Relaxed surfaces of AgCuPtPdNa2 (P-1)

Miller indices refer to the conventional cell with roughly a = 5.2 Å, b = 5.4 Å, c = 5.1 Å, alpha = 58.5°, beta = 63.2°, gamma = 90.0°. A slab's termination, or an adsorbate's site, needn't be the most stable one. Unless it was free, the lattice is the bulk crystal's, which may come from another functional.

A (100) slab with H added as an adsorbate (4 Ag, 4 Cu, 1 H, 8 Na, 4 Pd and 4 Pt atoms), relaxed in RPBE with the first 15 atoms held:
25
Lattice="5.274 0 0 0.369 9.4818 0 0 0 23.9591" pbc="T T F"
Ag 0.041 0.031 6.139
Na 0.194 3.19 6.907
Na 3.024 7.754 6.862
Pt 1.412 0.751 8.426
Cu 4.034 0.757 8.397
Pd 0.368 7.839 8.371
Pd 2.82 3.14 8.475
Cu 1.601 5.475 8.476
Pt 4.21 5.466 8.535
Na 3.01 7.852 10.149
Na 0.192 3.105 10.156
Ag 2.793 1.462 10.717
Ag 0.361 6.314 10.742
Na 2.961 4.671 11.303
Na 0.513 9.406 11.31
Cu 1.578 2.289 12.996
Pt 4.192 2.29 12.988
Pd 0.384 4.675 13.034
Pt 1.76 7.039 13.014
Cu 4.401 7.04 13.061
Pd 3.147 9.423 13.061
H 0.126 3.107 13.93
Na 3.004 4.643 14.562
Na 0.481 9.473 14.622
Ag 3.086 7.798 15.326

A (100) slab with H added as an adsorbate (4 Ag, 4 Cu, 1 H, 8 Na, 4 Pd and 4 Pt atoms), relaxed in RPBE with the first 15 atoms held:
25
Lattice="5.274 0 0 0.369 9.4818 0 0 0 23.9591" pbc="T T F"
Ag 0.041 0.031 6.139
Na 0.194 3.19 6.907
Na 3.024 7.754 6.862
Pt 1.412 0.751 8.426
Cu 4.034 0.757 8.397
Pd 0.368 7.839 8.371
Pd 2.82 3.14 8.475
Cu 1.601 5.475 8.476
Pt 4.21 5.466 8.535
Na 3.01 7.852 10.149
Na 0.192 3.105 10.156
Ag 2.793 1.462 10.717
Ag 0.361 6.314 10.742
Na 2.961 4.671 11.303
Na 0.513 9.406 11.31
Pd 0.341 4.605 12.931
Cu 1.532 2.295 13.003
Pt 4.226 2.327 13.007
Pt 1.732 7 13.032
Cu 4.377 6.98 13.07
Pd 3.091 9.362 13.114
H 3.036 1.467 13.897
Na 2.954 4.601 14.573
Na 0.451 9.429 14.637
Ag 3.07 7.697 15.361

A (100) slab with OH added as an adsorbate (4 Ag, 4 Cu, 1 H, 8 Na, 1 O, 4 Pd and 4 Pt atoms), relaxed in RPBE with the first 15 atoms held:
26
Lattice="5.274 0 0 0.369 9.4818 0 0 0 23.9591" pbc="T T F"
Ag 0.041 0.031 6.139
Na 0.194 3.19 6.907
Na 3.024 7.754 6.862
Pt 1.412 0.751 8.426
Cu 4.034 0.757 8.397
Pd 0.368 7.839 8.371
Pd 2.82 3.14 8.475
Cu 1.601 5.475 8.476
Pt 4.21 5.466 8.535
Na 3.01 7.852 10.149
Na 0.192 3.105 10.156
Ag 2.793 1.462 10.717
Ag 0.361 6.314 10.742
Na 2.961 4.671 11.303
Na 0.513 9.406 11.31
Pt 4.215 2.294 12.937
Cu 1.549 2.281 12.992
Pd 0.354 4.622 12.951
Cu 4.404 7.014 12.997
Pd 3.142 9.407 12.993
Pt 1.765 7.005 13.068
Na 2.99 4.606 14.582
Na 0.122 0.063 14.983
Ag 3.236 7.792 15.249
O 4.617 8.62 16.673
H 4.22 8.755 17.545

A (100) slab (4 Ag, 4 Cu, 8 Na, 4 Pd and 4 Pt atoms), relaxed in RPBE with the first 15 atoms held:
24
Lattice="5.274 0 0 0.369 9.4818 0 0 0 23.9591" pbc="T T F"
Ag 0.041 0.031 6.139
Na 0.194 3.19 6.907
Na 3.024 7.754 6.862
Pt 1.412 0.751 8.426
Cu 4.034 0.757 8.397
Pd 0.368 7.839 8.371
Pd 2.82 3.14 8.475
Cu 1.601 5.475 8.476
Pt 4.21 5.466 8.535
Na 3.01 7.852 10.149
Na 0.192 3.105 10.156
Ag 2.793 1.462 10.717
Ag 0.361 6.314 10.742
Na 2.961 4.671 11.303
Na 0.513 9.406 11.31
Pt 4.22 2.316 12.923
Cu 1.556 2.3 12.989
Pd 0.342 4.637 12.983
Pt 1.752 7.029 13.026
Cu 4.4 7.024 13.068
Pd 3.155 9.424 13.091
Na 0.126 0.032 14.607
Na 2.967 4.591 14.556
Ag 3.109 7.751 15.327
